Relaxed point defects in Al2O3 (Pbcn)

Each is one defect in a periodic cell, named by the atoms that it adds and removes. Nearby atoms may have rearranged, and its site needn't be the most stable one. Unless it was free, the lattice is the bulk crystal's, which may come from another functional.

Fe in place of one Al atom (Al31FeO48, charge -1, atomic moments summing to 3.9 μB), loosely relaxed in r2SCAN:
80
Lattice="0 9.5964 0 -7.0183 4.7982 -4.9391 -7.0183 4.7982 4.9391" pbc="T T T"
O -7.023 9.363 -3.693
O -7.11 14.08 -3.632
O -4.599 4.281 -2.995
O -4.587 9.09 -2.98
O -5.934 11.474 -2.971
O -5.943 6.712 -2.838
Al -7.751 5.984 -2.658
Al -9.743 8.379 -2.642
Al -7.774 10.783 -2.628
Al -9.745 13.185 -2.633
Al -4.301 6.008 -2.328
Al -6.251 8.42 -2.293
Al -4.27 10.808 -2.322
Al -6.261 13.197 -2.311
O -9.402 10.104 -2.012
O -9.445 14.905 -1.972
O -8.099 7.713 -1.943
O -8.109 12.48 -1.937
O -10.521 12.234 -1.252
O -3.516 2.64 -1.246
O -7.032 5.027 -1.217
O -10.512 7.434 -1.25
O -3.523 7.436 -1.243
O -7.007 9.837 -1.226
O -11.452 10.028 -0.629
O -4.598 5.307 -0.512
O -4.593 10.11 -0.511
O -5.936 12.5 -0.505
O -12.924 12.677 -0.527
O -11.594 14.938 -0.51
O -12.948 17.299 -0.501
O -5.938 7.723 -0.45
Al -2.741 6.007 -0.17
Al -9.754 10.787 -0.185
Al -7.79 13.199 -0.16
Al -9.749 15.609 -0.167
Al -0.747 3.592 -0.148
Al -7.774 8.399 -0.143
Al -0.761 8.417 -0.146
Al -2.748 10.813 -0.148
Al -4.277 3.589 0.148
Al -11.287 8.38 0.134
Fe -13.168 10.797 0.122
Al -11.286 13.201 0.132
Al -13.274 15.583 0.146
Al -6.256 5.98 0.157
Al -4.273 8.387 0.156
Al -6.248 10.784 0.161
O -1.164 1.923 0.54
O -2.432 4.287 0.484
O -8.096 6.676 0.515
O -1.087 6.689 0.505
O -9.416 9.071 0.513
O -2.455 9.078 0.487
O -8.105 11.474 0.501
O -9.452 13.876 0.497
O -3.514 6.954 1.221
O -7.016 9.361 1.245
O -10.553 11.742 1.207
O -3.544 11.756 1.227
O -7.019 14.141 1.22
O -10.522 16.554 1.227
O -4.59 4.276 1.93
O -5.938 6.671 1.995
O -4.589 9.09 1.961
O -5.944 11.478 1.964
Al -7.776 5.975 2.333
Al -9.761 8.383 2.309
Al -7.806 10.782 2.307
Al -9.771 13.177 2.311
Al -4.255 5.99 2.603
Al -6.242 8.423 2.634
Al -4.271 10.809 2.624
Al -6.259 13.193 2.613
O -8.095 7.708 2.978
O -9.468 10.106 2.96
O -8.13 12.48 2.955
O -9.457 14.908 2.968
O -7.058 4.942 3.656
O -7.048 9.873 3.701

Fe in place of one Al atom (Al31FeO48, charge +1, atomic moments summing to 3.9 μB), loosely relaxed in r2SCAN:
80
Lattice="0 9.5964 0 -7.0183 4.7982 -4.9391 -7.0183 4.7982 4.9391" pbc="T T T"
O -7.015 9.348 -3.716
O -7.05 14.158 -3.7
O -4.607 4.296 -2.999
O -5.948 6.673 -2.961
O -4.585 9.077 -2.974
O -5.938 11.483 -2.978
Al -7.845 5.999 -2.6
Al -9.768 8.388 -2.63
Al -7.785 10.789 -2.632
Al -9.771 13.179 -2.629
Al -4.232 5.993 -2.308
Al -6.255 8.442 -2.311
Al -4.278 10.808 -2.323
Al -6.233 13.196 -2.289
O -8.1 7.718 -1.965
O -9.432 10.114 -1.984
O -8.094 12.522 -1.985
O -9.461 14.899 -1.963
O -3.516 2.641 -1.249
O -7.022 5.041 -1.241
O -10.527 7.424 -1.243
O -3.494 7.432 -1.241
O -7.016 9.843 -1.242
O -10.529 12.236 -1.237
O -11.544 10.071 -0.565
O -4.59 5.309 -0.517
O -5.931 7.705 -0.529
O -4.587 10.105 -0.515
O -12.955 12.496 -0.478
O -5.94 12.514 -0.497
O -11.612 14.896 -0.505
O -12.96 17.316 -0.505
Al -0.802 3.612 -0.154
Al -2.743 6.004 -0.15
Al -7.793 8.409 -0.165
Al -0.79 8.375 -0.166
Al -9.742 10.801 -0.168
Al -2.766 10.802 -0.157
Al -9.761 15.602 -0.155
Al -7.782 13.209 -0.148
Al -4.273 3.586 0.147
Al -6.246 5.989 0.147
Al -11.278 8.366 0.145
Al -4.274 8.381 0.144
Al -6.249 10.783 0.148
Al -13.265 15.573 0.15
Fe -13.231 10.765 0.209
Al -11.254 13.191 0.163
O -1.15 1.91 0.536
O -2.441 4.287 0.5
O -8.096 6.685 0.495
O -1.079 6.671 0.494
O -9.443 9.077 0.502
O -2.424 9.077 0.502
O -8.098 11.486 0.5
O -9.44 13.88 0.507
O -3.511 6.957 1.225
O -7.021 9.355 1.216
O -10.534 11.744 1.226
O -3.532 11.754 1.229
O -10.524 16.549 1.232
O -7.017 14.162 1.257
O -4.59 4.283 1.953
O -5.939 6.686 1.967
O -4.593 9.077 1.956
O -5.942 11.464 1.966
Al -7.791 6.01 2.293
Al -9.752 8.379 2.306
Al -7.778 10.779 2.308
Al -9.752 13.187 2.316
Al -4.264 6.007 2.606
Al -6.259 8.413 2.587
Al -4.278 10.797 2.619
Al -6.221 13.177 2.607
O -8.094 7.711 2.976
O -9.438 10.104 2.969
O -8.083 12.523 2.975
O -9.426 14.906 2.976
O -7.019 5.056 3.731
O -7.007 9.812 3.699

Fe in place of one Al atom (Al31FeO48, charge +3, atomic moments summing to 2 μB), loosely relaxed in r2SCAN:
80
Lattice="0 9.5964 0 -7.0183 4.7982 -4.9391 -7.0183 4.7982 4.9391" pbc="T T T"
O -7.013 9.345 -3.72
O -7.025 14.168 -3.718
O -4.59 4.275 -2.971
O -5.95 6.664 -2.98
O -4.594 9.073 -2.978
O -5.914 11.486 -2.99
Al -7.825 5.987 -2.564
Al -9.778 8.391 -2.607
Al -7.81 10.791 -2.638
Al -9.769 13.182 -2.63
Al -4.237 5.99 -2.313
Al -6.252 8.436 -2.316
Al -4.273 10.79 -2.318
Al -6.217 13.196 -2.281
O -8.11 7.72 -1.978
O -8.093 12.525 -1.993
O -9.459 14.903 -1.96
O -9.468 10.113 -1.944
O -7.022 9.851 -1.264
O -3.489 2.64 -1.229
O -7.009 5.035 -1.236
O -10.533 7.431 -1.222
O -3.489 7.438 -1.238
O -10.54 12.224 -1.228
O -4.58 5.307 -0.509
O -5.939 7.701 -0.542
O -11.701 10.118 -0.482
O -4.598 10.101 -0.52
O -12.959 12.462 -0.475
O -5.932 12.511 -0.503
O -11.626 14.884 -0.505
O -12.971 17.317 -0.511
Al -0.802 3.648 -0.182
Al -2.744 6.008 -0.158
Al -7.803 8.409 -0.175
Al -0.791 8.358 -0.162
Al -9.706 10.838 -0.15
Al -2.761 10.776 -0.182
Al -9.748 15.599 -0.163
Al -7.775 13.217 -0.146
Al -4.28 3.582 0.15
Al -4.281 8.374 0.14
Al -6.254 10.787 0.143
Al -13.268 15.576 0.149
Al -6.234 5.986 0.15
Al -11.318 8.355 0.177
Fe -13.299 10.792 0.174
Al -11.236 13.185 0.182
O -1.059 1.887 0.514
O -2.417 4.284 0.517
O -8.108 6.695 0.491
O -1.076 6.657 0.497
O -9.479 9.094 0.492
O -2.407 9.085 0.507
O -8.082 11.495 0.503
O -9.438 13.88 0.51
O -3.505 6.96 1.222
O -7.037 9.357 1.202
O -10.519 11.741 1.236
O -3.479 11.746 1.222
O -10.537 16.527 1.226
O -7.01 14.167 1.26
O -4.581 4.283 1.982
O -5.943 6.69 1.965
O -4.592 9.075 1.951
O -5.917 11.46 1.954
Al -7.805 6.017 2.268
Al -9.761 8.392 2.315
Al -7.774 10.785 2.304
Al -9.732 13.178 2.322
Al -4.278 6.03 2.589
Al -6.26 8.418 2.551
Al -4.27 10.791 2.611
Al -6.221 13.164 2.598
O -8.1 7.715 2.977
O -9.42 10.103 2.977
O -8.068 12.523 2.976
O -9.428 14.903 2.97
O -7.049 5.075 3.736
O -6.986 9.804 3.684

Fe in place of one Al atom (Al31FeO48, charge -3, atomic moments summing to 2.1 μB), loosely relaxed in r2SCAN:
80
Lattice="0 9.5964 0 -7.0183 4.7982 -4.9391 -7.0183 4.7982 4.9391" pbc="T T T"
O -7.042 9.389 -3.677
O -7.102 14.062 -3.629
O -4.593 4.254 -2.959
O -4.584 9.085 -2.965
O -5.924 11.471 -2.958
Al -7.665 5.997 -2.761
O -5.915 6.737 -2.821
Al -9.758 8.419 -2.597
Al -7.769 10.784 -2.609
Al -9.737 13.167 -2.612
Al -4.311 6.006 -2.35
Al -6.253 8.421 -2.291
Al -4.262 10.799 -2.303
Al -6.267 13.201 -2.311
O -8.086 7.718 -1.961
O -9.335 10.095 -1.974
O -9.44 14.892 -1.976
O -8.084 12.476 -1.92
O -3.52 2.64 -1.222
O -7.029 5.028 -1.241
O -10.493 7.411 -1.227
O -3.525 7.445 -1.205
O -6.972 9.847 -1.217
O -10.46 12.247 -1.203
O -4.612 5.315 -0.497
O -5.944 7.747 -0.478
O -11.283 9.889 -0.544
O -4.583 10.114 -0.485
O -5.924 12.503 -0.499
O -13.003 12.883 -0.52
O -11.579 14.937 -0.49
O -12.941 17.261 -0.484
Fe -12.98 10.962 -0.262
Al -9.73 10.748 -0.177
Al -7.796 13.205 -0.158
Al -9.741 15.579 -0.165
Al -0.767 3.591 -0.133
Al -2.779 6.024 -0.122
Al -7.759 8.388 -0.138
Al -0.738 8.431 -0.121
Al -2.751 10.814 -0.122
Al -6.29 5.991 0.122
Al -11.334 13.117 0.146
Al -13.276 15.562 0.145
Al -4.281 3.605 0.178
Al -11.297 8.314 0.177
Al -4.288 8.378 0.192
Al -6.241 10.792 0.178
O -1.195 1.935 0.521
O -2.451 4.302 0.507
O -8.118 6.662 0.479
O -1.112 6.707 0.534
O -2.466 9.072 0.513
O -8.078 11.471 0.496
O -9.435 13.877 0.525
O -9.339 9.045 0.584
O -6.993 9.381 1.245
O -3.557 11.771 1.248
O -7.002 14.134 1.201
O -10.52 16.535 1.249
O -3.557 6.944 1.289
O -10.472 11.741 1.26
O -6.035 6.758 1.813
O -4.599 4.294 1.973
O -4.598 9.094 1.982
O -5.931 11.485 1.967
Al -9.767 8.386 2.327
Al -7.848 10.784 2.298
Al -9.763 13.176 2.325
Al -7.719 5.995 2.393
Al -6.274 8.438 2.64
Al -4.254 10.802 2.644
Al -6.268 13.181 2.613
Al -4.484 6.047 2.766
O -8.146 12.457 2.94
O -8.124 7.746 2.967
O -9.5 10.104 2.993
O -9.459 14.915 2.989
O -7.088 4.848 3.632
O -7.099 9.943 3.696

Fe in place of one Al atom (Al31FeO48, charge -2, atomic moments summing to 3 μB), loosely relaxed in r2SCAN:
80
Lattice="0 9.5964 0 -7.0183 4.7982 -4.9391 -7.0183 4.7982 4.9391" pbc="T T T"
O -7.019 9.361 -3.696
O -7.146 14.046 -3.607
O -4.605 4.284 -2.996
O -4.59 9.086 -2.981
O -5.934 11.473 -2.97
O -5.919 6.731 -2.756
Al -7.713 5.986 -2.693
Al -9.739 8.384 -2.64
Al -7.77 10.782 -2.632
Al -9.739 13.183 -2.629
Al -4.294 6.016 -2.335
Al -6.247 8.425 -2.281
Al -4.267 10.806 -2.327
Al -6.265 13.197 -2.308
O -9.374 10.1 -2.023
O -9.446 14.904 -1.977
O -8.094 7.714 -1.942
O -8.114 12.467 -1.919
O -3.522 2.642 -1.25
O -7.035 5.023 -1.219
O -10.511 7.429 -1.25
O -3.52 7.439 -1.233
O -6.997 9.839 -1.226
O -10.528 12.233 -1.248
O -11.371 9.999 -0.646
O -12.95 12.725 -0.582
O -4.598 5.31 -0.509
O -4.593 10.113 -0.515
O -5.931 12.499 -0.511
O -11.597 14.936 -0.507
O -12.95 17.288 -0.506
O -5.94 7.735 -0.425
Al -0.725 3.564 -0.151
Al -2.742 6.009 -0.159
Al -0.741 8.444 -0.15
Al -9.748 10.774 -0.189
Al -7.798 13.201 -0.164
Al -9.756 15.599 -0.17
Al -7.771 8.394 -0.139
Al -2.753 10.815 -0.145
Al -11.309 8.393 0.127
Al -11.332 13.154 0.132
Al -13.281 15.579 0.135
Al -4.275 3.595 0.15
Al -6.26 5.98 0.15
Al -4.271 8.387 0.163
Fe -13.123 10.803 0.175
Al -6.247 10.789 0.162
O -1.2 1.93 0.546
O -2.431 4.286 0.481
O -8.101 6.67 0.51
O -1.09 6.696 0.507
O -9.392 9.064 0.53
O -2.466 9.078 0.484
O -8.093 11.471 0.494
O -9.451 13.877 0.495
O -3.52 6.951 1.236
O -7.014 9.37 1.244
O -10.502 11.749 1.229
O -3.562 11.76 1.224
O -7.015 14.136 1.203
O -10.53 16.557 1.223
O -4.593 4.28 1.929
O -5.95 6.677 1.97
O -4.591 9.096 1.953
O -5.945 11.482 1.961
Al -7.762 5.972 2.342
Al -9.762 8.382 2.304
Al -7.818 10.786 2.302
Al -9.769 13.176 2.305
Al -4.297 5.996 2.639
Al -6.249 8.429 2.625
Al -4.27 10.809 2.626
Al -6.264 13.199 2.608
O -8.137 12.475 2.944
O -8.107 7.709 2.963
O -9.479 10.103 2.964
O -9.465 14.91 2.963
O -7.059 4.923 3.627
O -7.069 9.895 3.694

Fe in place of one Al atom (Al31FeO48, atomic moments summing to 1 μB), loosely relaxed in r2SCAN:
80
Lattice="0 9.5964 0 -7.0183 4.7982 -4.9391 -7.0183 4.7982 4.9391" pbc="T T T"
O -7.013 9.356 -3.708
O -7.04 14.137 -3.694
O -4.591 4.28 -2.977
O -4.589 9.079 -2.979
O -5.934 11.478 -2.977
O -5.935 6.688 -2.931
Al -7.784 5.993 -2.619
Al -9.761 8.386 -2.625
Al -7.784 10.784 -2.63
Al -9.759 13.179 -2.627
Al -4.271 6.004 -2.33
Al -6.252 8.418 -2.311
Al -4.274 10.802 -2.324
Al -6.238 13.198 -2.31
O -8.103 7.715 -1.963
O -9.434 10.107 -1.975
O -8.094 12.509 -1.974
O -9.445 14.902 -1.966
O -3.509 2.633 -1.243
O -7.015 5.035 -1.236
O -10.532 7.431 -1.241
O -3.505 7.436 -1.239
O -7.014 9.837 -1.238
O -10.524 12.234 -1.239
O -4.589 5.309 -0.511
O -5.935 7.708 -0.501
O -11.572 10.085 -0.54
O -4.591 10.104 -0.511
O -12.957 12.545 -0.518
O -5.935 12.506 -0.507
O -11.608 14.904 -0.506
O -12.959 17.307 -0.505
Al -0.764 3.611 -0.157
Al -2.745 6.005 -0.16
Al -7.786 8.405 -0.158
Al -0.768 8.395 -0.16
Al -9.763 10.797 -0.161
Al -2.757 10.796 -0.16
Al -7.785 13.206 -0.156
Al -9.763 15.603 -0.157
Al -4.269 3.584 0.145
Al -11.299 8.394 0.147
Al -11.289 13.174 0.149
Al -13.268 15.581 0.148
Al -6.247 5.984 0.154
Al -4.273 8.38 0.15
Fe -13.336 10.809 0.175
Al -6.249 10.784 0.15
O -1.111 1.898 0.527
O -2.428 4.282 0.496
O -8.099 6.681 0.5
O -1.083 6.679 0.499
O -9.437 9.079 0.505
O -2.428 9.078 0.498
O -8.098 11.483 0.497
O -9.443 13.879 0.503
O -3.514 6.952 1.232
O -7.018 9.358 1.226
O -10.526 11.755 1.228
O -3.506 11.752 1.23
O -7.013 14.152 1.237
O -10.529 16.551 1.231
O -4.583 4.278 1.947
O -5.939 6.68 1.972
O -4.587 9.081 1.959
O -5.93 11.475 1.96
Al -7.786 5.991 2.306
Al -9.76 8.384 2.309
Al -7.787 10.784 2.308
Al -9.757 13.18 2.311
Al -4.275 6.001 2.629
Al -6.25 8.414 2.605
Al -4.27 10.801 2.62
Al -6.232 13.194 2.614
O -8.096 7.707 2.973
O -9.443 10.106 2.968
O -8.092 12.51 2.967
O -9.443 14.905 2.973
O -7.017 5.023 3.695
O -7.016 9.837 3.697

Fe in place of one Al atom (Al31FeO48, charge +2, atomic moments summing to 2.9 μB), loosely relaxed in r2SCAN:
80
Lattice="0 9.5964 0 -7.0183 4.7982 -4.9391 -7.0183 4.7982 4.9391" pbc="T T T"
O -7.009 9.339 -3.73
O -7.028 14.168 -3.719
O -4.596 4.278 -2.973
O -5.949 6.666 -2.982
O -4.583 9.071 -2.975
O -5.937 11.482 -2.983
Al -7.829 5.987 -2.565
Al -9.777 8.39 -2.61
Al -7.792 10.792 -2.637
Al -9.772 13.182 -2.629
Al -4.232 5.988 -2.314
Al -6.254 8.442 -2.318
Al -4.282 10.802 -2.327
Al -6.218 13.19 -2.282
O -8.106 7.715 -1.984
O -8.097 12.525 -1.991
O -9.457 14.899 -1.957
O -9.472 10.118 -1.948
O -7.029 9.843 -1.252
O -3.502 2.63 -1.238
O -7.007 5.034 -1.239
O -10.54 7.428 -1.232
O -3.488 7.43 -1.239
O -10.545 12.222 -1.228
O -4.581 5.31 -0.507
O -5.934 7.701 -0.541
O -11.7 10.116 -0.481
O -4.59 10.101 -0.517
O -12.955 12.457 -0.473
O -5.93 12.511 -0.497
O -11.609 14.885 -0.502
O -12.97 17.317 -0.509
Al -0.817 3.659 -0.178
Al -2.747 6.006 -0.153
Al -7.807 8.413 -0.18
Al -0.792 8.354 -0.16
Al -9.703 10.836 -0.151
Al -2.78 10.776 -0.181
Al -9.764 15.603 -0.152
Al -7.773 13.216 -0.147
Al -4.264 3.585 0.145
Al -6.236 5.99 0.145
Al -4.279 8.376 0.136
Al -6.248 10.781 0.14
Al -11.305 8.349 0.177
Fe -13.298 10.794 0.174
Al -11.233 13.193 0.182
Al -13.257 15.567 0.152
O -1.061 1.888 0.509
O -2.437 4.283 0.513
O -8.099 6.692 0.485
O -1.078 6.657 0.493
O -9.483 9.1 0.485
O -2.407 9.084 0.505
O -8.081 11.497 0.504
O -9.432 13.879 0.509
O -3.504 6.965 1.224
O -7.036 9.356 1.202
O -10.517 11.744 1.234
O -3.47 11.748 1.231
O -10.521 16.546 1.238
O -7.01 14.169 1.26
O -4.588 4.286 1.984
O -5.942 6.691 1.967
O -4.592 9.074 1.951
O -5.92 11.461 1.955
Al -7.808 6.019 2.267
Al -9.763 8.383 2.312
Al -7.774 10.78 2.306
Al -9.743 13.182 2.323
Al -4.271 6.028 2.587
Al -6.264 8.421 2.556
Al -4.269 10.791 2.618
Al -6.221 13.163 2.599
O -8.092 7.714 2.977
O -9.426 10.101 2.975
O -8.07 12.524 2.975
O -9.422 14.902 2.973
O -7.045 5.074 3.735
O -6.99 9.805 3.689

Fe in place of one Al atom (Al31FeO48, charge +2, atomic moments summing to 2.9 μB), loosely relaxed in HSE06:
80
Lattice="0 9.5964 0 -7.0183 4.7982 -4.9391 -7.0183 4.7982 4.9391" pbc="T T T"
O -7.01 9.349 -3.727
O -7.031 14.173 -3.719
O -4.597 4.282 -2.975
O -5.947 6.658 -2.984
O -4.582 9.072 -2.979
O -5.935 11.481 -2.985
Al -7.828 5.989 -2.556
Al -9.775 8.391 -2.608
Al -7.791 10.795 -2.634
Al -9.77 13.181 -2.626
Al -4.229 5.99 -2.313
Al -6.252 8.438 -2.323
Al -4.282 10.801 -2.332
Al -6.217 13.188 -2.284
O -8.106 7.716 -1.977
O -9.471 10.118 -1.951
O -8.093 12.528 -1.987
O -9.452 14.898 -1.954
O -7.028 9.838 -1.253
O -3.503 2.627 -1.241
O -7.008 5.029 -1.234
O -10.543 7.427 -1.232
O -3.487 7.429 -1.239
O -10.543 12.221 -1.23
O -4.58 5.307 -0.509
O -5.934 7.703 -0.542
O -11.715 10.121 -0.486
O -4.588 10.101 -0.521
O -12.96 12.458 -0.466
O -5.929 12.515 -0.499
O -11.61 14.887 -0.504
O -12.97 17.319 -0.508
Al -0.813 3.66 -0.178
Al -2.748 6.004 -0.151
Al -0.796 8.348 -0.158
Al -7.807 8.411 -0.176
Al -9.706 10.832 -0.154
Al -2.78 10.771 -0.183
Al -9.766 15.602 -0.152
Al -7.773 13.214 -0.14
Al -4.261 3.583 0.143
Al -6.234 5.993 0.144
Al -4.28 8.375 0.135
Al -6.246 10.783 0.135
Al -13.256 15.571 0.149
Al -11.305 8.355 0.172
Fe -13.308 10.798 0.176
Al -11.235 13.196 0.176
O -1.059 1.89 0.516
O -2.433 4.282 0.512
O -8.102 6.689 0.488
O -1.082 6.655 0.496
O -9.482 9.098 0.488
O -2.412 9.079 0.504
O -8.083 11.493 0.504
O -9.435 13.878 0.51
O -3.506 6.965 1.225
O -7.035 9.362 1.203
O -10.519 11.746 1.23
O -3.465 11.747 1.23
O -10.522 16.552 1.235
O -7.01 14.172 1.263
O -4.585 4.281 1.978
O -5.939 6.691 1.965
O -4.592 9.074 1.95
O -5.917 11.459 1.952
Al -7.807 6.021 2.271
Al -9.761 8.383 2.313
Al -7.774 10.783 2.311
Al -9.743 13.184 2.326
Al -4.271 6.024 2.586
Al -6.263 8.419 2.553
Al -4.265 10.79 2.616
Al -6.217 13.16 2.596
O -8.093 7.716 2.976
O -9.426 10.102 2.976
O -8.07 12.526 2.976
O -9.424 14.905 2.971
O -7.045 5.07 3.743
O -6.988 9.803 3.689

Fe in place of one Al atom (Al31FeO48, charge +1, atomic moments summing to 1.9 μB), loosely relaxed in HSE06:
80
Lattice="0 9.5964 0 -7.0183 4.7982 -4.9391 -7.0183 4.7982 4.9391" pbc="T T T"
O -7.014 9.352 -3.715
O -7.03 14.159 -3.713
O -4.595 4.282 -2.978
O -5.948 6.677 -2.981
O -4.585 9.076 -2.978
O -5.936 11.481 -2.981
Al -7.808 5.986 -2.584
Al -9.768 8.387 -2.616
Al -7.79 10.789 -2.63
Al -9.765 13.179 -2.624
Al -4.257 5.998 -2.323
Al -6.252 8.428 -2.318
Al -4.279 10.802 -2.327
Al -6.231 13.196 -2.301
O -8.104 7.714 -1.973
O -9.46 10.111 -1.958
O -8.094 12.517 -1.981
O -9.451 14.901 -1.96
O -3.505 2.63 -1.24
O -7.009 5.033 -1.235
O -10.537 7.43 -1.236
O -3.497 7.43 -1.24
O -7.023 9.838 -1.245
O -10.532 12.226 -1.234
O -4.584 5.307 -0.51
O -5.935 7.703 -0.524
O -11.656 10.107 -0.511
O -4.588 10.104 -0.514
O -12.955 12.494 -0.484
O -5.932 12.509 -0.503
O -11.607 14.896 -0.507
O -12.966 17.311 -0.508
Al -0.786 3.639 -0.168
Al -2.747 6.002 -0.155
Al -7.798 8.41 -0.168
Al -0.784 8.37 -0.156
Al -9.732 10.822 -0.154
Al -2.766 10.783 -0.172
Al -9.764 15.604 -0.153
Al -7.779 13.211 -0.149
Al -4.268 3.582 0.146
Al -6.24 5.988 0.149
Al -4.277 8.378 0.141
Al -6.248 10.781 0.144
Al -13.26 15.574 0.15
Al -11.304 8.372 0.16
Fe -13.308 10.793 0.161
Al -11.263 13.187 0.162
O -1.05 1.878 0.515
O -2.428 4.277 0.505
O -8.1 6.688 0.495
O -1.082 6.667 0.498
O -9.465 9.092 0.493
O -2.42 9.079 0.502
O -8.089 11.49 0.504
O -9.439 13.88 0.507
O -3.509 6.958 1.227
O -7.028 9.357 1.217
O -3.48 11.748 1.229
O -10.525 11.751 1.231
O -10.524 16.552 1.235
O -7.014 14.162 1.252
O -4.585 4.281 1.965
O -5.942 6.687 1.968
O -4.589 9.077 1.956
O -5.926 11.468 1.957
Al -7.799 6.008 2.285
Al -9.762 8.385 2.312
Al -7.781 10.782 2.31
Al -9.751 13.183 2.319
Al -4.275 6.015 2.607
Al -6.255 8.415 2.584
Al -4.269 10.797 2.615
Al -6.226 13.176 2.606
O -8.094 7.711 2.98
O -9.436 10.104 2.971
O -8.08 12.52 2.973
O -9.432 14.905 2.974
O -7.032 5.059 3.724
O -7.001 9.82 3.693

Fe in place of one Al atom (Al31FeO48, atomic moments summing to 4.8 μB), loosely relaxed in HSE06:
80
Lattice="0 9.5964 0 -7.0183 4.7982 -4.9391 -7.0183 4.7982 4.9391" pbc="T T T"
O -7.017 9.359 -3.702
O -7.081 14.121 -3.663
O -4.612 4.3 -3.01
O -4.587 9.083 -2.98
O -5.936 11.478 -2.975
O -5.941 6.691 -2.889
Al -7.788 5.986 -2.621
Al -9.751 8.381 -2.634
Al -7.781 10.783 -2.627
Al -9.754 13.183 -2.628
Al -4.273 6.007 -2.306
Al -6.25 8.421 -2.302
Al -4.276 10.807 -2.323
Al -6.258 13.195 -2.308
O -8.1 7.713 -1.955
O -9.426 10.107 -1.992
O -8.105 12.493 -1.952
O -9.451 14.903 -1.967
O -3.516 2.644 -1.25
O -7.028 5.027 -1.223
O -10.519 7.428 -1.248
O -3.513 7.434 -1.242
O -7.014 9.835 -1.232
O -10.528 12.23 -1.245
O -11.526 10.062 -0.582
O -4.592 5.307 -0.512
O -5.938 7.718 -0.478
O -4.59 10.112 -0.514
O -5.938 12.505 -0.506
O -12.939 12.579 -0.51
O -11.603 14.922 -0.51
O -12.951 17.312 -0.501
Al -0.77 3.61 -0.151
Al -2.738 6.007 -0.16
Al -0.778 8.403 -0.154
Al -9.741 10.801 -0.175
Al -2.746 10.808 -0.156
Al -7.787 13.202 -0.153
Al -9.751 15.603 -0.161
Al -7.781 8.403 -0.15
Al -4.277 3.586 0.147
Al -11.276 8.36 0.139
Al -4.275 8.389 0.149
Al -11.275 13.206 0.14
Al -13.27 15.584 0.146
Al -6.251 5.983 0.153
Fe -13.182 10.771 0.162
Al -6.247 10.784 0.153
O -1.119 1.908 0.521
O -2.432 4.286 0.493
O -8.098 6.681 0.507
O -1.082 6.683 0.502
O -9.435 9.078 0.504
O -2.444 9.08 0.493
O -8.102 11.479 0.504
O -9.449 13.876 0.502
O -3.51 6.959 1.222
O -7.022 9.362 1.236
O -10.556 11.743 1.211
O -3.522 11.756 1.225
O -7.021 14.151 1.232
O -10.524 16.555 1.228
O -4.588 4.278 1.944
O -5.936 6.676 1.982
O -4.591 9.084 1.959
O -5.94 11.476 1.963
Al -7.787 5.983 2.313
Al -9.752 8.383 2.308
Al -7.793 10.782 2.313
Al -9.764 13.182 2.315
Al -4.255 5.998 2.592
Al -6.248 8.416 2.615
Al -4.274 10.805 2.616
Al -6.25 13.192 2.61
O -8.093 7.707 2.974
O -9.457 10.105 2.964
O -8.111 12.495 2.965
O -9.45 14.909 2.969
O -7.043 4.989 3.682
O -7.029 9.844 3.702

Fe in place of one Al atom (Al31FeO48, charge -1, atomic moments summing to 3.9 μB), relaxed in HSE06:
80
Lattice="0 9.5964 0 -7.0183 4.7982 -4.9391 -7.0183 4.7982 4.9391" pbc="T T T"
O -7.024 9.364 -3.693
O -7.111 14.088 -3.635
O -4.6 4.279 -2.997
O -4.588 9.088 -2.981
O -5.934 11.475 -2.972
O -5.942 6.709 -2.838
Al -7.753 5.986 -2.65
Al -9.743 8.381 -2.64
Al -7.774 10.781 -2.627
Al -9.743 13.187 -2.628
Al -4.301 6.005 -2.331
Al -6.251 8.416 -2.295
Al -4.271 10.805 -2.324
Al -6.262 13.197 -2.316
O -9.401 10.106 -2.011
O -9.445 14.907 -1.971
O -8.1 7.716 -1.941
O -8.108 12.478 -1.934
O -10.521 12.231 -1.253
O -3.518 2.639 -1.247
O -7.033 5.023 -1.219
O -10.514 7.431 -1.25
O -3.524 7.43 -1.244
O -7.006 9.832 -1.224
O -11.455 10.031 -0.628
O -4.597 5.31 -0.516
O -4.594 10.113 -0.512
O -5.936 12.5 -0.509
O -12.924 12.675 -0.529
O -11.594 14.941 -0.512
O -12.948 17.3 -0.501
O -5.938 7.724 -0.447
Al -2.74 6.005 -0.166
Al -9.756 10.784 -0.181
Al -7.792 13.199 -0.158
Al -9.748 15.608 -0.166
Al -0.747 3.591 -0.147
Al -7.775 8.396 -0.139
Al -0.763 8.418 -0.146
Al -2.746 10.813 -0.147
Al -4.278 3.592 0.146
Al -11.284 8.382 0.131
Fe -13.164 10.799 0.126
Al -11.287 13.204 0.129
Al -13.274 15.583 0.144
Al -6.256 5.979 0.153
Al -4.273 8.39 0.152
Al -6.248 10.785 0.16
O -1.16 1.92 0.541
O -2.431 4.285 0.485
O -8.096 6.673 0.519
O -1.086 6.691 0.506
O -9.414 9.068 0.515
O -2.455 9.078 0.491
O -8.106 11.473 0.5
O -9.452 13.877 0.501
O -3.513 6.958 1.221
O -7.014 9.362 1.246
O -10.553 11.746 1.208
O -3.543 11.758 1.225
O -7.019 14.145 1.219
O -10.523 16.557 1.226
O -4.592 4.274 1.927
O -5.936 6.669 1.991
O -4.588 9.088 1.958
O -5.943 11.48 1.963
Al -7.775 5.976 2.337
Al -9.758 8.385 2.31
Al -7.807 10.781 2.307
Al -9.772 13.179 2.314
Al -4.254 5.987 2.6
Al -6.24 8.42 2.634
Al -4.271 10.807 2.621
Al -6.262 13.195 2.611
O -8.095 7.709 2.98
O -9.468 10.106 2.963
O -8.131 12.477 2.954
O -9.459 14.912 2.967
O -7.057 4.942 3.657
O -7.049 9.872 3.701
